Relaxed structures from a DFT study of these cases:
- an O vacancy with added N near the interface of amorphous SiO2 on amorphous InGaZnO4
- an O vacancy near the interface of amorphous SiO2 on amorphous InGaZnO4

They can include metastable forms and reference structures, such as a clean host or a free molecule. Learned potentials proposed many of the starting structures, and made any amorphous part.

A periodic cell (Ga20In20NO149Si35Zn20, charge +1), relaxed in r2SCAN:
245
Lattice="11 0 0 0 11 0 0 0 26.3236" pbc="T T T"
O 4.79 10.335 0.04
O 7.633 9.963 0.131
Si 9.32 10.061 0.079
O 9.786 0.524 0.428
O 6.799 1.922 0.379
Zn 8.904 2.14 0.518
Zn 0.46 5.78 0.531
O 1.505 7.487 0.472
O 4.702 3.707 0.597
Ga 6.319 0.184 0.675
O 2.201 2.508 0.782
O 2.11 10.422 0.829
In 5.416 5.797 0.866
O 9.556 6.028 0.964
O 6.653 7.464 1.163
O 9.98 9.04 1.19
Ga 0.813 8.691 1.889
Zn 3.064 3.846 1.99
In 8.633 7.533 1.956
O 9.153 3.22 2.117
In 1.976 0.965 2.22
O 1.113 4.774 2.187
O 6.282 10.995 2.477
O 4.334 5.356 2.641
Ga 10.775 3.618 2.841
O 2.418 8.276 2.87
O 10.738 7.491 3.1
Zn 5.166 9.496 3.161
O 0.753 10.256 3.248
O 0.547 2.032 3.305
Zn 7.937 2.435 3.296
O 6.113 2.882 3.331
O 3.612 10.827 3.256
O 3.279 2.511 3.559
Zn 3.592 6.933 3.564
O 8.08 8.591 3.71
Ga 5.62 4.586 3.775
Zn 0.753 6.003 3.815
O 7.115 5.64 3.911
In 5.074 1.224 4.036
Ga 2.363 9.709 4.044
Zn 7.568 10.417 3.951
O 5.07 7.96 4.283
O 8.633 0.967 4.374
O 10.415 4.54 4.487
In 10.837 0.653 4.697
In 9.882 8.308 4.826
O 2.344 6.209 4.903
Zn 6.832 7.399 4.96
O 5.861 10.488 4.953
Ga 2.757 2.258 5.326
O 4.805 4.76 5.438
In 8.474 4.942 5.37
O 1.917 0.64 5.493
O 2.706 9.061 5.713
O 7.317 3.229 5.894
O 8.594 6.96 5.895
O 10.198 10.038 5.879
O 4.528 2.018 6.103
O 0.136 7.175 6.109
Zn 4.879 9.159 6.063
Ga 3.171 5.143 6.202
O 10.459 1.999 6.32
O 2.044 3.641 6.349
Zn 0.053 3.845 6.327
In 8.41 1.479 6.465
Ga 1.865 7.594 6.466
Ga 5.652 3.714 6.734
O 6.23 7.988 6.996
O 6.478 0.842 7.187
O 9.551 4.821 7.279
In 2.167 10.594 7.327
O 2.925 6.444 7.446
Ga 9.901 6.727 7.478
O 6.681 5.012 7.737
O 4.222 10.099 7.692
Ga 4.706 0.895 7.807
Zn 10.474 9.636 7.787
N 7.544 10.973 7.888
O 4.228 4.016 8.014
Ga 7.41 9.033 7.968
O 1.445 8.717 8.103
O 9.144 8.336 8.209
O 2.938 1.387 8.318
Zn 10.681 1.825 8.402
Zn 5.688 6.618 8.425
O 0.478 0.109 8.509
O 8.779 2.285 8.453
Ga 2.608 3.191 8.518
Ga 8.036 4.006 8.577
O 0.76 3.449 8.796
O 0.224 6.362 8.819
In 2.208 7.088 9.398
Ga 7.199 1.1 9.467
O 4.354 7.618 9.483
Ga 10.764 4.808 9.647
O 5.27 0.67 9.662
O 6.779 3.004 9.743
O 6.875 8.9 9.758
O 8.904 4.969 9.906
In 4.835 9.569 9.9
Zn 5.101 3.986 9.97
Zn 1.019 9.798 10.13
O 3.311 3.148 10.335
O 6.09 5.812 10.495
O 3.177 5.748 10.673
O 2.918 10.175 10.735
O 10.287 10.337 10.751
In 3.14 1.194 10.921
In 8.455 9.395 11.035
O 7.837 0.571 11.109
O 1.372 8.114 11.146
Ga 7.84 5.819 11.218
O 9.742 2.58 11.348
O 0.464 5.019 11.337
Ga 4.633 6.676 11.34
Zn 2.304 4.295 11.55
Ga 10.488 0.925 11.731
O 8.869 7.275 11.675
O 1.226 1.589 11.849
In 7.715 2.654 11.802
O 4.738 8.463 12.048
O 5.667 2.516 12.26
In 0.186 6.905 12.392
Zn 10.504 3.868 12.606
O 7.582 4.622 12.586
In 2.691 8.946 12.797
O 7.57 9.384 12.932
O 3.554 1.137 12.998
O 4.501 5.662 13.079
O 9.899 0.069 13.315
O 2.156 6.875 13.442
O 5.87 0.108 13.524
Zn 7.861 0.221 13.529
Si 5.073 1.528 13.457
O 2.353 4.164 13.478
O 10.384 8.424 13.619
Ga 5.742 9.154 13.561
O 10.188 5.529 13.655
Zn 8.5 7.814 13.658
O 1.339 10.223 13.74
In 1.82 1.973 13.933
In 5.927 4.21 13.911
Si 3.056 5.593 13.921
O 8.165 2.093 13.966
O 10.797 2.666 14.09
Si 10.794 9.923 14.09
O 6.544 7.666 14.427
O 4.05 9.204 14.515
O 5.103 2.496 14.723
Si 9.411 2.528 14.94
Si 9.724 5.439 15.204
O 8.61 6.638 15.42
O 9.048 4.009 15.506
O 3.395 5.63 15.498
O 6.351 5.228 15.577
O 10.305 10.032 15.64
Si 6.944 6.682 15.661
O 2.106 1.996 15.902
O 10.999 5.669 16.146
Si 4.029 9.684 16.091
O 9.667 1.533 16.178
O 5.361 10.584 16.238
O 2.71 10.502 16.5
O 7.864 10.725 16.499
Si 9.461 10.993 16.629
O 4.383 3.725 17.041
Si 3.558 5.089 17.024
Si 2.446 1.007 17.101
O 6.614 7.355 17.084
O 4.202 8.45 17.102
Si 6.477 0.166 17.239
O 6.294 1.768 17.373
O 2.058 4.895 17.625
Si 0.552 5.48 17.645
Si 4.947 2.511 17.92
Si 5.216 7.479 17.903
O 3.767 1.406 17.973
O 4.396 6.096 17.986
O 9.934 10.745 18.142
O 1.236 0.985 18.169
O 0.561 6.965 18.295
O 10.556 4.519 18.49
O 6.39 10.52 18.722
Si 10.911 0.704 19.018
O 10.041 2.043 19.296
O 5.688 8.062 19.347
O 5.341 3.075 19.394
O 2.584 8.086 19.623
Si 1.14 7.355 19.739
Si 10.319 3.553 19.766
Si 5.828 9.593 19.912
O 0.305 0.007 20.411
O 3.107 3.975 20.417
O 4.311 9.953 20.369
O 0.142 8.372 20.505
Si 4.691 3.831 20.647
O 1.333 6.005 20.597
O 0.641 3.491 20.682
O 9.1 4.108 20.705
O 5.237 5.347 20.849
Si 3.306 8.805 20.892
Si 1.769 4.541 21.096
O 6.716 9.761 21.246
Si 0.589 9.712 21.315
O 2.148 9.549 21.737
O 4.031 7.637 21.77
O 4.968 2.995 22.003
Si 5.009 6.386 22.065
Si 8.823 3.948 22.29
O 6.484 6.935 22.389
O 7.55 3.001 22.55
O 1.946 4.655 22.696
O 10.781 9.85 22.686
O 8.902 8.016 22.839
Si 6.717 10.334 22.781
O 6.05 0.808 22.866
Si 6.103 2.405 22.98
O 10.181 3.416 22.992
O 8.53 5.387 23.059
O 8.288 10.569 23.149
Si 7.839 6.873 23.216
O 4.394 5.539 23.338
Si 9.42 9.457 23.408
O 6.029 9.328 23.821
Si 2.933 5.057 23.895
O 5.758 2.862 24.504
Si 10.599 3.453 24.559
O 2.367 6.368 24.683
O 7.551 6.94 24.823
O 0.758 2.371 24.871
O 2.978 3.73 24.851
O 9.729 9.385 24.99
O 10.928 4.951 25.134
O 2.852 9.101 25.09
O 3.002 0.939 25.168
O 9.157 3.196 25.298
Si 2.271 2.386 25.472
In 8.72 5.295 25.586
In 6.163 8.463 25.644
Si 2.736 7.583 25.694
Si 3.176 10.481 25.922
Si 5.984 3.208 26.06
O 4.286 7.272 26.195
O 6.889 4.567 26.257

A periodic cell (Ga20In20NO149Si35Zn20, charge +1), relaxed in r2SCAN:
245
Lattice="11 0 0 0 11 0 0 0 26.3236" pbc="T T T"
O 6.886 4.557 0.002
Si 9.325 10.111 0.11
O 4.741 10.303 0.139
O 7.632 9.986 0.196
O 6.726 1.911 0.432
O 9.765 0.578 0.475
O 1.57 7.495 0.524
Zn 8.845 2.178 0.624
O 4.651 3.772 0.59
Zn 0.47 5.809 0.563
O 2.174 2.522 0.74
Ga 6.293 0.174 0.757
O 2.079 10.428 0.836
In 5.422 5.816 0.934
O 9.565 6.052 0.994
O 6.648 7.498 1.173
O 10.022 9.064 1.17
In 8.646 7.601 1.893
Ga 0.942 8.774 1.875
Zn 3.034 3.895 1.978
In 1.922 1.035 2.209
O 9.069 3.288 2.186
O 1.101 4.772 2.182
O 6.091 10.822 2.534
O 4.337 5.436 2.701
Zn 4.651 9.406 2.688
O 2.751 8.488 2.83
Ga 10.72 3.666 2.852
O 10.998 7.534 3.089
O 6.014 2.874 3.198
O 0.748 10.269 3.176
O 0.467 2.06 3.311
O 3.541 10.956 3.343
O 3.157 2.557 3.453
Zn 7.881 2.568 3.477
Zn 3.694 7.021 3.742
O 8.181 8.579 3.67
Ga 5.594 4.553 3.809
O 7.047 5.682 3.933
Zn 0.86 5.965 3.851
Zn 7.467 10.335 3.878
In 5.066 1.227 4.043
Ga 2.282 9.856 4.148
O 8.569 0.906 4.252
O 5.153 8.26 4.28
O 10.411 4.608 4.482
In 10.668 0.661 4.636
In 9.989 8.24 4.779
O 2.44 6.186 4.949
Zn 6.865 7.458 4.882
Ga 2.571 2.224 5.181
O 6.224 10.864 5.327
O 1.74 0.581 5.419
In 8.462 5.013 5.385
O 4.8 4.608 5.473
O 7.356 3.238 5.568
O 2.638 9.05 5.725
O 10.32 9.962 5.795
O 4.247 1.854 5.929
O 8.623 7.026 5.878
Zn 5.045 9.318 5.984
O 0.205 7.12 6.13
O 10.201 1.963 6.276
O 1.915 3.593 6.277
Zn 10.937 3.776 6.297
Ga 3.182 5.012 6.285
In 8.03 1.36 6.357
Ga 1.922 7.555 6.521
Ga 5.694 3.582 6.767
O 6.223 7.969 6.971
O 9.524 4.852 7.296
In 2.052 10.541 7.276
O 3.002 6.402 7.462
Ga 9.989 6.736 7.504
O 6.182 1.926 7.562
O 4.267 10.167 7.56
Ga 4.592 0.985 7.692
O 6.65 4.958 7.701
Zn 9.852 10.035 7.662
N 7.903 10.761 7.848
O 4.073 3.966 7.932
Ga 7.444 8.899 7.982
O 1.632 8.686 8.226
O 2.815 1.296 8.298
Zn 10.51 1.792 8.295
O 9.205 8.262 8.285
O 0.299 0.041 8.424
O 8.641 2.296 8.414
Zn 5.655 6.594 8.363
Ga 2.504 3.095 8.506
Ga 7.992 4.026 8.63
O 0.672 3.345 8.786
O 0.319 6.288 8.818
Ga 7.085 1.202 9.22
In 2.286 6.988 9.418
O 4.381 7.595 9.493
O 5.183 0.642 9.634
Ga 10.783 4.757 9.634
O 6.838 8.857 9.741
In 4.796 9.574 9.762
O 6.743 3.132 9.882
Zn 5.009 4.046 9.905
O 8.945 4.945 9.933
Zn 0.945 9.622 9.936
O 3.274 3.066 10.299
O 6.167 5.87 10.485
O 3.342 5.626 10.642
O 2.877 10.107 10.714
O 10.349 10.273 10.803
O 7.775 0.552 10.856
In 3.19 1.115 10.907
In 8.436 9.428 10.944
O 1.374 8.038 11.123
Ga 7.876 5.795 11.233
O 0.506 4.963 11.328
Ga 4.717 6.684 11.342
O 9.769 2.481 11.363
Zn 2.342 4.243 11.536
Ga 10.589 0.865 11.75
In 7.73 2.581 11.727
O 8.888 7.274 11.682
O 1.291 1.574 11.885
O 4.751 8.453 12.058
O 5.723 2.442 12.333
In 0.195 6.867 12.385
Zn 10.51 3.818 12.578
O 7.643 4.558 12.58
In 2.696 8.941 12.731
O 7.588 9.42 12.88
O 3.602 1.048 13.013
O 4.564 5.652 13.088
O 9.913 0.022 13.324
O 2.198 6.842 13.401
Si 5.097 1.47 13.509
O 2.424 4.134 13.467
Ga 5.74 9.137 13.549
O 5.93 0.076 13.642
Zn 7.911 0.177 13.637
O 10.222 5.479 13.639
Zn 8.513 7.83 13.613
O 10.402 8.372 13.658
O 1.351 10.174 13.748
In 1.879 1.98 13.932
In 5.986 4.176 13.875
Si 3.108 5.578 13.908
O 8.191 2.046 13.975
O 10.828 2.64 14.084
Si 10.813 9.875 14.109
O 6.614 7.679 14.396
O 4.062 9.192 14.516
O 5.088 2.496 14.736
Si 9.445 2.502 14.936
Si 9.747 5.409 15.185
O 8.636 6.609 15.4
O 9.061 3.982 15.489
O 6.358 5.228 15.539
O 3.409 5.62 15.495
Si 6.978 6.67 15.635
O 10.305 10.007 15.654
O 2.137 1.982 15.905
O 0.014 5.635 16.137
Si 4.033 9.666 16.091
O 9.706 1.517 16.182
O 5.354 10.578 16.272
O 2.714 10.484 16.509
O 7.867 10.742 16.482
Si 9.471 10.983 16.638
Si 3.572 5.085 17.022
O 6.63 7.351 17.049
Si 2.454 0.989 17.109
O 4.387 3.712 17.052
O 4.21 8.428 17.098
Si 6.483 0.165 17.25
O 6.289 1.766 17.39
O 2.073 4.908 17.631
Si 0.559 5.472 17.642
Si 4.941 2.505 17.944
Si 5.24 7.468 17.889
O 3.763 1.397 17.993
O 4.431 6.08 17.98
O 1.227 0.971 18.158
O 9.924 10.738 18.157
O 0.542 6.964 18.278
O 10.571 4.51 18.495
O 6.426 10.518 18.733
Si 10.909 0.7 19.023
O 10.045 2.043 19.297
O 5.722 8.055 19.328
O 5.326 3.069 19.42
O 2.572 8.064 19.608
Si 1.116 7.356 19.725
Si 10.328 3.55 19.776
Si 5.832 9.585 19.905
O 4.3 9.935 20.317
O 0.309 0.015 20.419
O 3.114 4.032 20.437
O 0.13 8.386 20.487
O 1.283 6.007 20.589
O 0.652 3.483 20.692
Si 4.693 3.846 20.672
O 9.108 4.103 20.713
O 5.282 5.348 20.869
Si 3.303 8.792 20.866
Si 1.756 4.561 21.104
Si 0.59 9.712 21.314
O 6.679 9.759 21.264
O 4.043 7.637 21.747
O 2.152 9.538 21.72
O 4.944 3.01 22.033
Si 5.019 6.392 22.076
Si 8.815 3.958 22.297
O 6.476 6.959 22.443
O 7.526 3.031 22.555
O 1.917 4.7 22.702
O 10.793 9.845 22.692
Si 6.715 10.362 22.786
O 6.043 0.831 22.876
O 8.895 8.041 22.87
Si 6.09 2.429 23.006
O 10.153 3.411 23.02
O 8.538 5.404 23.05
O 8.296 10.603 23.101
Si 7.851 6.88 23.242
O 4.378 5.549 23.335
Si 9.416 9.492 23.41
Si 2.926 5.051 23.899
O 6.049 9.377 23.862
O 5.764 2.88 24.536
Si 10.575 3.432 24.588
O 2.372 6.342 24.732
O 0.744 2.346 24.839
O 2.978 3.693 24.801
O 7.578 6.929 24.854
O 9.701 9.469 24.995
O 2.849 9.091 25.097
O 2.997 0.918 25.163
O 10.913 4.926 25.177
O 9.14 3.171 25.345
Si 2.254 2.37 25.444
In 8.716 5.27 25.639
Si 2.768 7.572 25.711
In 6.193 8.461 25.65
Si 3.152 10.472 25.93
Si 5.949 3.222 26.103
O 4.322 7.281 26.192

A periodic cell (Ga20In20NO149Si35Zn20, charge +2, net moment 1 μB), relaxed in r2SCAN:
245
Lattice="11 0 0 0 11 0 0 0 26.3236" pbc="T T T"
Si 9.332 10.113 0.101
O 7.636 9.957 0.234
O 4.672 10.242 0.261
O 6.702 1.869 0.403
O 9.774 0.567 0.51
Zn 0.472 5.738 0.511
O 1.559 7.434 0.531
Zn 8.821 2.152 0.555
O 4.638 3.736 0.586
O 2.109 2.505 0.729
Ga 6.274 0.139 0.763
In 5.403 5.772 0.913
O 9.57 6.001 0.916
O 1.998 10.399 0.864
O 10.064 9.046 1.121
O 6.627 7.456 1.159
In 8.668 7.583 1.732
Ga 0.912 8.74 1.85
Zn 2.989 3.864 1.957
O 9.041 3.279 2.105
In 1.824 1.035 2.211
O 1.05 4.721 2.182
Zn 4.523 9.431 2.538
O 6.039 10.817 2.547
O 4.285 5.421 2.684
Ga 10.656 3.626 2.847
O 2.674 8.471 2.811
O 10.952 7.484 3.075
O 5.957 2.818 3.176
O 0.643 10.205 3.236
O 3.459 10.95 3.326
O 0.409 2.037 3.394
O 3.094 2.541 3.444
Zn 7.834 2.574 3.367
O 8.184 8.603 3.473
Zn 3.619 7.007 3.718
Ga 5.505 4.482 3.781
O 6.996 5.595 3.827
Zn 0.8 5.903 3.815
Zn 7.473 10.345 3.812
In 5.034 1.163 4.029
Ga 2.231 9.834 4.141
O 8.537 0.936 4.164
O 5.062 8.319 4.2
Zn 6.755 7.458 4.354
O 10.283 4.597 4.466
In 10.581 0.559 4.673
In 9.926 8.227 4.704
O 2.373 6.134 4.942
Ga 2.487 2.16 5.151
O 1.646 0.513 5.432
In 8.322 5.088 5.404
O 6.348 10.879 5.385
O 4.739 4.553 5.45
O 7.269 3.264 5.554
O 8.31 7.23 5.737
O 2.546 8.991 5.704
O 4.173 1.754 5.875
O 9.888 9.898 5.889
Zn 5.13 9.265 6.007
O 0.086 7.061 6.127
Zn 10.826 3.641 6.189
In 7.897 1.352 6.256
O 10.061 1.856 6.279
O 1.827 3.526 6.282
Ga 3.139 4.941 6.303
Ga 1.876 7.449 6.437
Ga 5.67 3.581 6.76
O 6.051 7.834 7.032
O 9.448 4.78 7.199
Ga 7.775 8.351 7.249
In 2.087 10.464 7.275
O 2.988 6.375 7.439
O 6.138 1.869 7.545
O 4.249 10.134 7.542
Ga 4.53 0.971 7.634
O 6.647 4.93 7.683
Ga 10.234 6.423 7.67
Zn 10.454 9.352 7.713
O 3.999 3.877 7.877
O 1.428 8.548 8.121
O 2.779 1.238 8.24
Zn 10.389 1.559 8.263
O 9.276 7.895 8.265
N 7.446 10.069 8.291
O 8.498 2.133 8.375
Ga 2.381 3.004 8.446
O 0.329 10.903 8.392
Zn 5.685 6.597 8.471
Ga 7.975 3.975 8.611
O 0.546 3.102 8.808
O 0.516 5.901 8.856
Ga 6.906 1.343 9.346
In 2.32 6.939 9.412
O 7.04 9.31 9.403
O 4.35 7.675 9.529
O 5.096 0.688 9.649
In 4.745 9.636 9.726
Zn 4.867 4.031 9.848
Ga 10.804 4.46 9.822
O 6.664 3.235 9.879
O 8.985 4.924 9.863
Zn 0.998 9.717 10.08
O 3.144 3.049 10.234
O 6.338 6.218 10.421
O 3.57 5.547 10.572
O 2.863 10.161 10.736
O 10.381 10.447 10.819
O 7.746 0.697 10.868
In 3.169 1.163 11.004
In 8.486 9.662 11.023
O 1.423 8.014 11.067
Ga 7.982 5.884 11.185
O 9.803 2.643 11.368
O 0.581 4.973 11.408
Ga 4.813 6.742 11.371
Zn 2.429 4.288 11.557
O 8.986 7.375 11.617
Ga 10.604 1.012 11.823
In 7.741 2.658 11.792
O 1.306 1.683 11.972
O 4.809 8.548 12.029
O 5.707 2.522 12.314
In 0.199 6.938 12.375
O 7.632 4.665 12.524
Zn 10.552 3.907 12.698
In 2.743 8.965 12.771
O 7.614 9.496 12.876
O 3.621 1.121 13.069
O 4.612 5.756 13.089
O 9.924 0.11 13.353
O 2.232 6.895 13.384
Si 5.13 1.561 13.528
O 2.503 4.2 13.479
Zn 8.536 7.889 13.584
O 10.421 8.452 13.641
Ga 5.779 9.225 13.554
O 5.954 0.158 13.652
O 10.198 5.59 13.655
O 1.376 10.219 13.709
Zn 7.92 0.24 13.809
In 6.018 4.243 13.905
Si 3.159 5.654 13.919
In 1.926 2.077 14.01
O 8.225 2.155 13.986
Si 10.84 9.95 14.103
O 10.858 2.709 14.152
O 6.643 7.753 14.381
O 4.091 9.231 14.515
O 5.141 2.566 14.765
Si 9.459 2.594 14.984
Si 9.756 5.514 15.217
O 8.659 6.715 15.44
O 9.084 4.08 15.522
O 6.396 5.316 15.545
O 3.454 5.687 15.501
Si 6.996 6.766 15.64
O 10.355 10.085 15.655
O 2.124 2.077 15.978
O 0.054 5.722 16.129
Si 4.048 9.714 16.093
O 9.695 1.587 16.214
O 5.388 10.595 16.277
O 7.891 10.786 16.448
O 2.739 10.565 16.47
Si 9.498 0.038 16.643
Si 3.601 5.129 17.028
O 6.617 7.458 17.039
Si 2.474 1.042 17.138
O 4.412 3.755 17.055
O 4.181 8.481 17.112
Si 6.51 0.194 17.256
O 6.318 1.794 17.396
O 2.097 4.956 17.62
Si 0.586 5.527 17.638
Si 4.972 2.546 17.943
Si 5.233 7.527 17.89
O 3.795 1.435 18.008
O 4.455 6.125 17.983
O 1.259 0.97 18.196
O 9.933 10.773 18.161
O 0.57 7.008 18.294
O 10.585 4.556 18.466
O 6.464 10.541 18.738
Si 10.918 0.733 19.035
O 10.054 2.082 19.27
O 5.716 8.092 19.335
O 5.362 3.118 19.415
O 2.595 8.1 19.632
Si 10.333 3.591 19.741
Si 1.139 7.394 19.742
Si 5.846 9.617 19.911
O 4.319 9.98 20.333
O 0.287 0.059 20.444
O 3.121 4.064 20.4
O 0.149 8.425 20.498
O 1.301 6.045 20.609
O 0.655 3.519 20.658
Si 4.698 3.884 20.656
O 9.107 4.14 20.68
O 5.275 5.387 20.879
Si 3.319 8.839 20.886
Si 1.766 4.582 21.082
Si 0.599 9.753 21.324
O 6.686 9.754 21.281
O 2.163 9.594 21.729
O 4.049 7.683 21.782
O 4.927 3.039 22.019
Si 5.008 6.419 22.092
Si 8.813 3.965 22.258
O 7.512 3.058 22.522
O 6.468 6.976 22.48
O 1.928 4.669 22.686
O 10.797 9.867 22.703
O 6.035 0.849 22.84
Si 6.708 10.381 22.79
O 8.894 8.055 22.862
Si 6.078 2.445 22.973
O 10.149 3.391 22.966
O 8.55 5.405 23.047
O 8.288 10.621 23.107
Si 7.863 6.886 23.236
O 4.368 5.558 23.346
Si 9.412 9.509 23.396
Si 2.922 5.022 23.889
O 6.031 9.438 23.906
O 5.751 2.874 24.512
Si 10.572 3.374 24.53
O 2.349 6.301 24.735
O 0.738 2.283 24.788
O 2.964 3.66 24.797
O 7.602 6.925 24.856
O 9.684 9.483 24.984
O 10.916 4.854 25.143
O 2.815 9.062 25.13
O 2.991 0.88 25.207
O 9.124 3.111 25.269
Si 2.231 2.339 25.431
In 8.708 5.205 25.57
In 6.188 8.416 25.628
Si 2.749 7.528 25.711
Si 3.1 10.435 25.972
Si 5.931 3.191 26.08
O 4.309 7.249 26.182
O 6.879 4.519 26.309

A periodic cell (Ga20In20NO149Si35Zn20, charge +2, net moment 1 μB), relaxed in r2SCAN:
245
Lattice="11 0 0 0 11 0 0 0 26.3236" pbc="T T T"
Si 9.412 10.045 0.117
O 7.718 9.956 0.194
O 4.745 10.222 0.162
O 6.835 1.846 0.405
O 9.938 0.484 0.547
Zn 8.959 2.06 0.456
O 1.629 7.391 0.516
O 4.739 3.643 0.638
Zn 0.51 5.731 0.565
Ga 6.332 0.112 0.695
O 2.006 10.271 0.721
O 2.223 2.456 0.766
In 5.462 5.74 0.92
O 9.603 5.987 1.002
O 6.689 7.435 1.152
O 10.082 8.972 1.161
In 8.673 7.546 1.89
Ga 0.962 8.651 1.856
In 1.642 0.856 1.985
O 9.205 3.183 2.031
Zn 3.052 3.787 2.054
O 1.143 4.716 2.217
O 6.114 10.838 2.477
Zn 4.666 9.43 2.628
O 4.317 5.38 2.652
Ga 10.77 3.6 2.844
O 2.737 8.493 2.788
O 3.449 0.066 3.131
O 10.965 7.489 3.093
Zn 7.969 2.368 3.158
O 0.727 10.224 3.205
O 0.59 2.027 3.326
O 6.174 2.846 3.301
Zn 3.679 6.989 3.656
O 8.158 8.576 3.652
O 3.486 2.782 3.777
Ga 5.511 4.483 3.8
In 5.045 1.223 3.934
O 7.004 5.593 3.912
Zn 0.787 5.921 3.875
Zn 7.392 10.317 3.922
Ga 2.355 9.89 4.071
O 8.631 0.883 4.228
O 5.125 8.213 4.172
O 10.362 4.495 4.482
In 10.795 0.626 4.681
Zn 6.806 7.406 4.824
In 9.941 8.253 4.764
O 2.399 6.225 4.904
O 5.964 10.809 5.171
In 8.384 4.922 5.335
Ga 2.78 2.278 5.385
O 1.93 0.645 5.458
O 4.778 4.782 5.476
O 2.688 9.09 5.663
O 8.591 6.95 5.825
O 7.216 3.202 5.947
O 10.344 9.944 5.85
O 0.168 7.056 6.047
Zn 4.924 9.288 5.957
In 8.283 1.463 6.292
O 10.345 1.929 6.319
O 4.586 2.033 6.29
Zn 10.973 3.765 6.335
Ga 3.145 5.128 6.27
O 1.964 3.646 6.365
Ga 1.882 7.598 6.412
Ga 5.562 3.734 6.79
O 6.154 7.956 6.902
O 9.442 4.752 7.24
In 2.064 10.573 7.31
N 7.603 10.679 7.258
O 3.026 6.539 7.422
Ga 9.938 6.613 7.411
O 6.575 5.053 7.727
O 4.156 10.132 7.653
Ga 4.556 0.923 7.831
Zn 10.469 9.498 7.764
O 6.596 0.31 7.943
Ga 7.468 8.79 7.882
O 4.045 4.096 8.003
O 1.401 8.668 8.032
O 9.179 8.162 8.204
O 2.763 1.382 8.256
Zn 5.457 6.637 8.278
Zn 10.475 1.721 8.421
O 8.53 2.18 8.402
O 0.356 0.029 8.522
Ga 2.454 3.169 8.524
Ga 7.941 4.023 8.553
O 0.286 6.221 8.723
O 0.587 3.343 8.791
In 2.188 7.087 9.374
Ga 6.95 1.349 9.53
O 4.318 7.686 9.491
O 6.884 9.096 9.622
O 5.028 0.828 9.702
O 6.614 3.177 9.739
Ga 10.716 4.761 9.659
In 4.8 9.641 9.836
O 8.866 4.95 9.879
Zn 4.92 4.179 9.953
Zn 0.947 9.847 10.185
O 3.181 3.161 10.313
O 6.079 5.905 10.504
O 3.247 5.734 10.625
O 2.865 10.2 10.747
O 10.245 10.404 10.861
O 7.691 0.633 11.005
In 3.107 1.226 10.987
O 1.331 8.109 11.09
In 8.364 9.532 11.054
Ga 7.814 5.828 11.203
O 0.432 5.049 11.332
Ga 4.645 6.756 11.341
O 9.7 2.579 11.4
Zn 2.274 4.354 11.55
O 8.811 7.322 11.647
Ga 10.495 0.965 11.862
O 1.214 1.649 11.932
In 7.703 2.616 11.936
O 4.747 8.545 12.03
O 5.648 2.517 12.285
In 0.144 6.951 12.384
Zn 10.471 3.911 12.623
O 7.572 4.631 12.587
In 2.689 8.984 12.781
O 7.565 9.476 12.975
O 3.543 1.145 13.052
O 4.49 5.733 13.075
O 9.866 0.102 13.424
O 2.144 6.922 13.416
Si 5.059 1.561 13.506
O 2.352 4.223 13.476
O 5.874 0.158 13.632
Zn 8.465 7.833 13.614
O 10.347 8.442 13.637
Ga 5.733 9.196 13.57
O 10.176 5.569 13.663
O 1.317 10.213 13.718
Zn 7.849 0.195 13.918
In 5.897 4.274 13.908
Si 3.052 5.654 13.923
In 1.843 2.08 13.986
O 8.163 2.117 14.066
O 10.793 2.715 14.108
Si 10.788 9.926 14.124
O 6.543 7.673 14.38
O 4.051 9.212 14.521
O 5.063 2.571 14.739
Si 9.435 2.579 15.002
Si 9.732 5.496 15.224
O 8.608 6.684 15.429
O 3.404 5.661 15.496
O 9.078 4.061 15.558
O 6.356 5.263 15.581
Si 6.944 6.72 15.646
O 10.351 10.035 15.693
O 2.092 2.064 15.955
Si 4.027 9.698 16.097
O 9.726 1.564 16.218
O 0.016 5.742 16.15
O 5.387 10.556 16.266
O 7.888 10.788 16.413
O 2.727 10.559 16.465
Si 9.5 0.019 16.651
Si 3.574 5.111 17.025
O 6.59 7.433 17.041
Si 2.452 1.039 17.119
O 4.4 3.746 17.057
O 4.157 8.473 17.126
Si 6.504 0.174 17.237
O 6.298 1.771 17.364
O 2.073 4.916 17.618
Si 0.572 5.512 17.646
Si 4.963 2.528 17.929
Si 5.209 7.512 17.895
O 3.774 1.43 17.992
O 4.418 6.116 17.981
O 1.237 0.952 18.177
O 9.902 10.76 18.179
O 0.597 6.979 18.33
O 10.575 4.535 18.472
O 6.483 10.52 18.72
Si 10.915 0.705 19.04
O 10.062 2.056 19.298
O 5.718 8.076 19.334
O 5.389 3.082 19.399
O 2.639 8.082 19.647
Si 10.357 3.568 19.749
Si 1.191 7.358 19.769
Si 5.882 9.6 19.907
O 0.316 0.016 20.433
O 3.172 4.002 20.421
O 4.364 9.973 20.353
O 0.199 8.38 20.535
O 0.697 3.494 20.641
O 1.381 6.012 20.637
Si 4.755 3.85 20.653
O 9.149 4.121 20.703
O 5.312 5.366 20.853
Si 3.368 8.823 20.897
Si 1.818 4.534 21.091
Si 0.645 9.726 21.33
O 6.749 9.738 21.262
O 2.211 9.581 21.736
O 4.107 7.665 21.785
O 5.029 3.019 22.017
Si 5.066 6.395 22.075
Si 8.884 3.941 22.284
O 6.533 6.935 22.458
O 7.609 3 22.562
O 1.984 4.591 22.699
O 10.85 9.855 22.711
O 6.097 0.811 22.848
Si 6.768 10.341 22.785
O 8.958 8.021 22.869
Si 6.16 2.407 22.985
O 10.248 3.402 22.974
O 8.606 5.376 23.063
O 8.343 10.578 23.131
Si 7.919 6.854 23.235
O 4.429 5.524 23.323
Si 9.476 9.472 23.411
Si 2.992 4.987 23.88
O 6.087 9.38 23.881
O 5.824 2.826 24.528
Si 10.649 3.407 24.542
O 2.406 6.263 24.709
O 3.061 3.644 24.822
O 0.808 2.318 24.851
O 7.652 6.9 24.852
O 9.781 9.44 24.995
O 2.912 8.993 25.052
O 3.031 0.853 25.186
O 10.961 4.885 25.177
O 9.193 3.124 25.253
Si 2.323 2.329 25.449
In 8.769 5.223 25.623
In 6.245 8.384 25.624
Si 2.817 7.482 25.686
Si 3.171 10.374 25.891
Si 6.022 3.155 26.093
O 4.372 7.195 26.167
O 6.938 4.506 26.307
